Relaxed structures from a DFT study of an O vacancy near the interface of SiO2 on Si(111)

They can include metastable forms and reference structures, such as a clean host or a free molecule. Learned potentials proposed many of the starting structures, and made any amorphous part.

A periodic cell (H12O169Si364, charge +2), relaxed in HSE06:
545
Lattice="11.5491 13.3358 0 -11.5491 13.3358 0 -0.2515 0.7446 30.4363" pbc="T T T"
Si -1.967 3.64 0.614
Si -1.998 16.985 0.551
Si -0.06 0.3 0.732
Si 0.031 6.924 0.73
Si 3.793 6.998 0.705
Si -1.994 10.247 0.66
Si 1.845 10.302 0.725
Si 5.612 10.339 0.694
Si -5.958 10.358 0.703
Si -3.938 13.558 0.66
Si -0.129 13.628 0.696
Si 0.016 20.303 0.715
Si 3.737 20.308 0.743
Si -2.001 23.602 0.672
Si 1.85 23.645 0.743
Si 1.98 3.478 0.752
Si -3.925 6.88 0.834
Si -7.742 13.752 0.824
Si 3.76 13.775 0.811
Si 1.926 16.818 0.766
Si -5.867 16.958 0.827
Si 5.646 16.969 0.849
Si -3.936 20.25 0.83
Si 7.631 13.637 1.237
Si 1.926 5.761 1.442
Si -3.978 9.183 1.374
Si 7.58 9.201 1.411
Si 1.84 12.542 1.444
Si -3.892 15.823 1.394
Si -1.943 19.18 1.445
Si -0.058 2.524 1.468
Si -1.934 5.837 1.496
Si -7.804 9.182 1.546
Si -0.067 9.16 1.484
Si 3.746 9.195 1.542
Si -9.666 12.539 1.483
Si -5.861 12.538 1.536
Si -2.014 12.467 1.468
Si 5.628 12.527 1.532
Si 9.606 12.468 1.517
Si -0.105 15.853 1.454
Si 7.648 15.931 1.497
Si 1.876 19.095 1.473
Si -0.067 22.524 1.503
Si -5.875 19.185 1.563
Si 5.66 19.196 1.569
Si -7.713 15.866 1.779
Si 3.799 15.877 1.782
Si -0.064 2.511 3.843
Si 1.888 5.798 3.819
Si -3.941 9.169 3.77
Si -0.076 9.159 3.836
Si 7.612 9.18 3.797
Si -9.687 12.517 3.848
Si -2.007 12.485 3.826
Si 1.837 12.52 3.819
Si -3.901 15.824 3.783
Si -0.088 15.843 3.828
Si 1.858 19.133 3.841
Si -1.971 19.162 3.811
Si -1.958 5.821 3.85
Si -7.781 9.171 3.886
Si 3.772 9.172 3.881
Si -5.854 12.511 3.882
Si 5.687 12.515 3.918
Si 9.549 12.499 3.901
Si 7.643 15.839 3.897
Si -5.859 19.178 3.898
Si 5.676 19.182 3.907
Si -0.082 22.502 3.852
Si -7.749 15.845 4.063
Si 3.777 15.85 4.068
Si -0.042 4.721 4.643
Si -3.912 4.751 4.63
Si 1.846 8.03 4.609
Si -5.842 8.075 4.646
Si -2.015 8.06 4.601
Si 5.706 8.071 4.644
Si -3.926 11.373 4.618
Si -0.077 11.386 4.612
Si 7.619 11.377 4.642
Si -1.999 14.71 4.612
Si 9.573 14.73 4.649
Si -3.905 18.052 4.589
Si -0.071 18.052 4.638
Si -2.013 21.39 4.604
Si 1.844 21.369 4.617
Si -0.052 24.721 4.638
Si 3.785 4.747 4.723
Si -7.778 11.396 4.661
Si 3.74 11.396 4.652
Si -9.711 14.718 4.684
Si -5.797 14.719 4.682
Si 1.815 14.716 4.673
Si 5.724 14.725 4.708
Si 3.77 18.087 4.728
Si -3.912 4.724 6.986
Si -0.055 4.718 6.994
Si 3.783 4.729 7.05
Si 1.852 8.035 6.964
Si -5.841 8.061 7
Si -2.005 8.05 6.972
Si 5.709 8.059 6.997
Si -7.777 11.385 7.014
Si -3.919 11.368 6.978
Si -0.08 11.381 6.97
Si 3.766 11.39 7.013
Si 7.628 11.374 7
Si -9.711 14.707 7.035
Si -5.818 14.707 7.023
Si -2 14.709 6.973
Si 1.827 14.706 7.026
Si 5.72 14.709 7.049
Si 9.559 14.717 7.008
Si -0.071 18.05 6.988
Si -3.909 18.052 6.95
Si -2.006 21.382 6.974
Si 1.848 21.371 6.971
Si -0.076 24.719 6.995
Si 3.774 18.066 7.055
Si -1.998 16.935 7.747
Si -0.083 0.256 7.809
Si -1.989 3.613 7.76
Si 1.855 3.602 7.793
Si -3.923 6.945 7.785
Si -0.072 6.944 7.762
Si 3.779 6.953 7.782
Si -5.843 10.278 7.787
Si -1.995 10.267 7.773
Si 1.833 10.255 7.753
Si 5.698 10.277 7.782
Si -7.764 13.608 7.796
Si -3.905 13.582 7.78
Si -0.096 13.588 7.79
Si 3.77 13.61 7.803
Si 7.643 13.589 7.792
Si -5.82 16.942 7.759
Si 1.844 16.938 7.786
Si 5.72 16.948 7.774
Si -3.924 20.268 7.77
Si -0.073 20.274 7.764
Si 3.779 20.291 7.786
Si -1.993 23.599 7.778
Si 1.843 23.589 7.764
Si -1.993 3.607 10.109
Si 1.854 3.597 10.137
Si -3.924 6.936 10.149
Si -0.062 6.938 10.121
Si 3.78 6.934 10.125
Si 1.827 10.243 10.109
Si -5.843 10.268 10.142
Si -1.994 10.265 10.139
Si 5.702 10.268 10.136
Si -3.917 13.576 10.129
Si -0.099 13.581 10.146
Si 7.634 13.579 10.14
Si -5.815 16.933 10.102
Si -1.998 16.935 10.095
Si 1.849 16.933 10.132
Si 5.73 16.936 10.117
Si -3.925 20.266 10.132
Si -0.061 20.269 10.122
Si 3.781 20.271 10.131
Si -1.991 23.599 10.142
Si 1.833 23.575 10.117
Si -7.769 13.6 10.158
Si 3.775 13.602 10.164
Si 11.457 13.581 10.162
Si -0.084 2.485 10.889
Si -1.983 5.832 10.893
Si 1.862 5.818 10.912
Si -7.778 9.155 10.894
Si -3.913 9.163 10.929
Si 3.763 9.157 10.881
Si -9.703 12.455 10.892
Si -5.84 12.483 10.939
Si 1.837 12.458 10.886
Si 5.707 12.482 10.936
Si -3.9 15.8 10.883
Si -0.088 15.818 10.88
Si 7.65 15.806 10.889
Si -7.743 15.85 10.885
Si 3.798 15.854 10.89
Si -5.855 19.141 10.904
Si 5.694 19.146 10.919
Si -1.986 19.16 10.877
Si 1.865 19.153 10.916
Si -3.915 22.495 10.913
Si -0.09 9.141 10.953
Si -2.019 12.475 10.965
Si 9.533 12.473 10.97
Si -0.083 22.472 10.954
Si -0.081 2.478 13.229
Si -1.968 5.829 13.239
Si 3.755 9.147 13.218
Si -9.713 12.431 13.236
Si 1.83 12.437 13.229
Si -3.886 15.789 13.229
Si -0.081 15.815 13.22
Si 7.664 15.791 13.235
Si -7.729 15.869 13.227
Si 3.815 15.874 13.234
Si -1.97 19.159 13.22
Si 3.765 22.48 13.234
Si 1.872 5.809 13.27
Si -0.107 9.125 13.332
Si -3.91 9.158 13.29
Si -5.846 12.478 13.302
Si -2.044 12.479 13.336
Si 5.704 12.473 13.297
Si 9.507 12.473 13.341
Si -5.862 19.122 13.26
Si 1.878 19.144 13.276
Si 5.688 19.125 13.278
Si -3.911 22.49 13.27
Si -0.096 22.454 13.331
Si -9.658 14.697 13.827
Si 1.887 14.701 13.834
Si 5.692 8.035 13.929
Si -3.886 18.023 13.924
Si 7.665 18.025 13.936
Si -0.056 4.695 14.02
Si -5.85 8.033 13.965
Si 1.859 8.026 14.048
Si -7.777 11.347 14.04
Si 3.765 11.35 14.025
Si -5.829 14.73 14.017
Si 5.715 14.727 14.003
Si -0.057 18.032 14.007
Si -0.116 11.367 14.069
Si -1.971 14.716 14.106
Si 9.576 14.712 14.11
Si -2.038 21.334 14.124
Si 1.872 21.358 14.064
Si -0.112 24.693 14.072
Si -2.041 8.003 14.154
Si -3.96 11.348 14.182
Si 7.59 11.339 14.177
Si -7.781 18.055 14.164
Si 3.772 18.057 14.187
Si -9.617 14.665 16.107
Si 1.931 14.676 16.116
Si 5.68 8.023 16.24
Si -3.862 17.978 16.236
Si 7.688 17.973 16.249
Si -5.855 8.021 16.285
Si 5.71 14.718 16.34
Si -0.03 18.039 16.348
Si -0.027 4.695 16.364
Si 1.864 8.018 16.399
Si -7.808 11.324 16.389
Si 3.731 11.327 16.371
Si -0.17 11.357 16.424
Si -5.831 14.73 16.358
Si 1.884 21.348 16.419
Si -0.167 24.674 16.429
Si -1.935 14.732 16.494
Si 9.605 14.72 16.499
Si -2.082 21.258 16.517
Si -2.088 7.928 16.558
Si -4.007 11.321 16.595
Si 7.544 11.3 16.592
Si -7.781 18.051 16.598
Si 3.777 18.056 16.633
Si -11.473 13.603 17.045
Si -7.748 13.571 17.025
Si 3.795 13.569 17.022
Si 1.816 3.438 17.125
Si 1.763 10.254 17.095
Si 0.082 13.618 17.065
Si 7.605 13.611 17.134
Si 1.808 16.791 17.128
Si 5.801 16.937 17.139
Si -5.756 16.961 17.134
Si -4.117 20.108 17.141
Si 1.773 23.583 17.11
Si -1.936 3.653 17.229
Si -4.116 6.75 17.194
Si -0.047 6.904 17.178
Si -3.926 13.63 17.152
Si -1.936 17 17.221
Si -0.046 20.244 17.165
Si 3.84 7.027 17.272
Si -5.983 10.136 17.291
Si 5.551 10.129 17.261
Si -2.061 10.168 17.293
Si 3.863 20.369 17.332
Si -2.056 23.474 17.288
H -7.805 13.627 18.503
H 3.746 13.618 18.502
O -10.982 13.781 18.62
O 0.577 13.805 18.642
O 1.533 2.993 18.707
O -4.668 6.38 18.739
O 1.65 10.278 18.727
O 1.485 16.366 18.707
O -5.432 17.199 18.742
O -4.678 19.792 18.685
O 1.67 23.592 18.744
O 7.4 13.813 18.761
O -4.084 13.851 18.776
O 6.154 17.124 18.753
O -1.827 3.881 18.872
O 4.117 7.403 18.878
O -6.271 9.822 18.908
O 5.241 9.807 18.871
O -2.003 10.019 18.943
O -1.825 17.227 18.86
O 4.175 20.748 18.938
O -1.987 23.246 18.935
Si 0.161 6.793 19.51
Si -10.342 14.966 19.516
Si 1.196 15.007 19.533
Si 0.183 20.103 19.49
Si -5.014 18.495 19.626
Si 6.556 18.402 19.662
Si 4.536 8.675 19.823
H 1.219 19.106 19.841
H 1.198 5.814 19.905
Si -6.965 8.7 19.88
O -1.302 6.236 20.052
O 0.597 8.259 20.106
Si 1.623 9.525 20.145
O 7.97 11.614 20.055
Si 8.027 13.217 20.099
O -1.273 19.566 20.055
O 0.656 21.546 20.118
Si -2.029 4.785 20.207
O -3.593 11.698 20.162
Si -3.518 13.306 20.165
Si -2.045 18.134 20.193
Si 1.65 22.833 20.159
O 9.541 13.726 20.266
O -9.01 14.442 20.261
O 2.568 14.561 20.265
Si -2.64 23.669 20.346
Si -2.64 10.412 20.369
O -1.998 13.785 20.371
O -3.636 18.248 20.423
O -3.622 4.839 20.487
O 3.15 9.147 20.509
O 3.182 22.491 20.545
O 0.11 1.895 20.672
O 0.135 15.243 20.72
O 5.305 18.488 20.723
O -6.253 18.669 20.669
O -3.527 9.235 21.016
O -3.558 22.534 21.024
O 5.544 8.401 21.086
O -5.968 8.463 21.166
O 1.137 10.606 21.232
O 1.129 23.895 21.247
Si 10.649 14.165 21.343
O -1.482 10.727 21.424
O 7.205 13.73 21.362
O -4.366 13.908 21.362
Si -0.879 14.211 21.44
O -1.496 24.025 21.409
O -1.414 4.119 21.533
O -1.496 17.443 21.526
O 4.781 14.726 21.55
O -6.809 14.796 21.573
Si -8.408 14.834 21.696
Si 3.184 14.855 21.71
O -0.109 26.194 21.836
O -0.103 12.882 21.916
Si 6.713 9.071 22.003
Si -0.096 11.271 22.008
Si -0.11 24.588 21.983
Si -4.749 9.103 22.058
O -8.934 16.313 22.119
Si 6.016 14.084 22.334
O 2.859 16.35 22.266
Si -6.36 18.794 22.277
Si 5.209 18.758 22.306
Si -5.545 14.216 22.377
O -4.993 6.231 22.588
O 1.423 6.958 22.62
O 6.236 10.507 22.579
O 9.995 15.011 22.569
O 1.376 20.016 22.629
O -5.197 10.518 22.687
O -1.467 15.078 22.683
O -4.904 19.356 22.668
Si -1.165 3.229 22.831
O 3.956 6.398 22.775
O -8.906 13.802 22.847
O 2.611 13.818 22.818
O 3.901 19.569 22.799
Si -1.11 16.659 22.86
H 0.742 7.513 23
H 0.584 20.439 22.959
O 0.451 16.829 23.133
O -6.434 17.39 23.08
O -5.985 12.899 23.166
O 5.515 12.853 23.208
O 5.484 17.478 23.303
O 0.325 3.37 23.355
O -4.189 8.343 23.431
O 6.618 15.146 23.403
O -4.407 21.671 23.399
Si 1.916 3.396 23.522
O 0.006 10.811 23.541
O -4.991 15.266 23.456
O -0.012 24.222 23.539
Si 2.559 6.372 23.612
Si 1.965 16.716 23.582
Si 2.525 19.591 23.68
Si 5.985 11.458 23.842
Si -5.51 11.55 23.877
O 2.331 4.84 24.025
Si -4.581 6.882 23.98
Si -4.499 20.171 23.982
O -2.077 3.766 24.06
Si 5.997 16.323 24.244
Si -5.562 16.579 24.168
O -1.815 17.295 24.154
O 2.428 18.088 24.251
Si 2.206 14.004 24.381
Si -9.26 14.074 24.407
O 0.717 13.488 24.645
O -3.101 19.612 24.603
O -3.496 5.866 24.682
O -10.775 13.622 24.684
O 2.191 15.581 24.703
O -9.199 15.664 24.654
O 4.797 11.013 24.833
O -6.733 11.07 24.811
O 7.304 11.661 24.783
O -4.308 17.35 24.806
O -4.243 11.814 24.862
H -1.733 13.066 24.898
H 9.881 13.177 24.873
Si 0.716 23.959 24.938
O 2.289 24.28 24.945
O 2.433 7.14 25.044
Si 0.701 10.553 24.959
O 2.276 10.874 24.974
O -5.723 19.94 25.038
O 5.722 20.249 25.021
O 2.361 20.481 25.033
Si -2.886 18.056 25.061
Si -2.94 4.45 25.182
O 0.601 8.982 25.27
O 3.298 13.243 25.292
O -8.21 13.29 25.348
O 4.847 15.97 25.299
O 0.601 22.393 25.252
O -6.536 16.211 25.399
O 7.369 16.529 25.388
Si -8 11.703 25.582
Si 3.521 11.669 25.583
Si -0.474 13.006 25.633
Si -0.421 26.429 25.629
O -0.038 11.49 26.047
O -0.016 24.905 26.028
Si 1.519 7.944 26.102
Si 1.461 21.319 26.086
Si 7.511 12.163 26.305
O 7.505 13.816 26.262
Si -4.027 12.026 26.453
Si 5.637 19.701 26.545
O -2.304 4.578 26.641
O -2.441 17.985 26.616
O 5.535 18.091 26.577
Si -5.793 19.634 26.627
O -4.024 13.588 26.848
Si 7.374 15.316 26.77
Si 4.896 16.631 26.793
O -2.634 11.324 26.892
O 8.888 11.574 26.925
O -0.574 13.934 26.941
O 0.398 7.143 26.985
O 10.989 13.993 26.957
Si -6.456 16.621 26.953
O 0.307 20.578 26.971
O -5.765 18.082 27.05
O -4.472 20.372 27.138
O -4.522 6.819 27.191
O 2.512 8.656 27.168
O -7.8 11.491 27.178
O 3.738 11.541 27.186
O 2.464 21.984 27.171
O 4.421 6.895 27.272
O -5.197 11.32 27.283
O 6.324 11.683 27.269
O 4.34 20.19 27.319
O 6.005 15.676 27.516
O -7.909 16.675 27.629
O 3.553 16.655 27.609
O 8.571 15.718 27.724
O -0.976 22.857 27.747
O -0.951 9.359 27.759
O -5.619 15.507 27.752
O -0.604 16.465 27.787
O -0.522 3.117 27.944
O 4.981 9.372 27.86
O -3.054 15.767 27.858
Si -2.106 17.055 27.896
Si -2.016 3.676 27.968
O -2.069 7.013 28.03
Si 3.848 8.218 27.971
O -6.665 9.279 28.018
Si -2.291 10.236 28.033
Si -6.545 10.888 28.009
Si 5.048 10.984 27.963
Si -4.244 14.715 27.982
Si -0.054 14.965 28.048
O -9.917 15.051 27.971
O 1.551 15.06 27.988
Si 3.735 21.495 28.037
O -3.548 22.711 28.019
Si -2.306 23.754 28.021
Si 0.044 1.599 28.1
Si -0.642 7.785 28.054
O -3.52 9.17 28.05
O -2.096 20.536 28.131
Si -0.667 21.278 28.069
Si -3.577 7.571 28.235
Si -3.602 21.105 28.236
Si -8.82 15.962 28.735
Si 2.642 15.959 28.747
O -2.273 17.801 29.328
O -2.346 4.366 29.38
O -2.178 10.997 29.447
O -0.41 0.997 29.525
O -0.033 7.628 29.531
O 3.508 7.89 29.504
O -6.502 11.377 29.537
O 5.11 11.367 29.523
O -4.247 14.077 29.462
O -0.508 14.405 29.491
O 0.005 21.132 29.523
O 3.349 21.105 29.539
O -2.192 24.471 29.463
O 1.99 3.79 29.606
O 3.54 14.946 29.643
O 1.963 17.15 29.613
O -4.302 20.803 29.641
O -4.216 7.261 29.666
H 1.626 11.007 29.671
O -7.983 14.926 29.661
H 1.615 24.362 29.688
H -6.295 17.709 29.785
H 5.32 17.665 29.797
